AcLuTe3 (Cmcm)

AcLuTe3 was modelled from AcLuSe3 (Cmcm; itself a constructed crystal) by replacing Se by Te.

We optimised the atoms and lattice with plane-wave HSE06 in our DFT code, keeping the symmetry. For comparison we relaxed it with r2SCAN (our DFT code), the machine-learned potential MACE-MPA-0 and r2SCAN+rVV10 (our DFT code).

Computing times, on virtual CPUs of a shared AMD EPYC server
Method | k-points | One run
HSE06 (our DFT code) | 4×4×2 | 96 s on 4 CPUs
r2SCAN (our DFT code) | 7×7×3 | 2.1 min on 2 CPUs
r2SCAN+rVV10 (our DFT code) | 7×7×3 | 50 s on 2 CPUs
OFR2 (VASP) | 7×7×3 | not given
HISS (our DFT code) | 4×4×2 | 72 s on 6 CPUs
MACE-MPA-0 | n/a | under 1 s on 1 CPU
One run is the wall time to compute the 10-atom cell from scratch, at fixed geometry with those k-points, plus any analysis of its bands, orbitals and charges, which differs between methods. Semilocal runs correct the energies, forces and stresses of HSE06 (our DFT code) and HISS (our DFT code) for a coarse k-mesh, and a single run's time leaves them out.

Spin-orbit coupling is left out of the properties listed below, though the crystal holds Ac and Te. The HSE06 k-mesh is coarse, which can put its gap about 0.05 eV off.

The crystal is orthorhombic (Cmcm). Its primitive cell in extended XYZ format, in Å:
10
Lattice="2.2151 -7.1121 0 2.2151 7.1121 0 0 0 10.9108" pbc="T T T"
Te 2.215 6.007 2.728
Te 2.215 -6.007 8.183
Te 2.215 -2.022 6.054
Te 2.215 2.022 4.856
Te 2.215 2.022 0.599
Te 2.215 -2.022 10.312
Lu 0 0 0
Lu 0 0 5.455
Ac 2.215 -3.542 2.728
Ac 2.215 3.542 8.183

Ac has 8 Te at 3.29 to 3.66 Å; Lu has 6 Te at 2.94 to 3.06 Å.

Property | HSE06 | r2SCAN | MACE-MPA-0 | r2SCAN+rVV10
Band gap (eV) | 0.77 | 0.51 | n/a | 0.42
Formation energy (eV/atom) | −1.747 | −1.760 | −1.523 | −1.759
Volume per atom (Å³) | 34.38 | 34.57 | 34.56 | 33.96
Bulk modulus (GPa) | n/a | n/a | 43 | n/a
Harmonic-mean electron mass (m_e) | n/a | 0.470 | n/a | 0.461
Harmonic-mean hole mass (m_e) | n/a | 0.36 | n/a | 0.35
Shear modulus (GPa) | n/a | n/a | 21 | n/a

PBEsol in our DFT code disagrees on the band gap, giving 0.00 eV. All-electron LDA in the program FLEUR disagrees on the band gap, giving 0.13 eV.

At 0 K, HSE06 finds no imaginary vibration at the zone centre.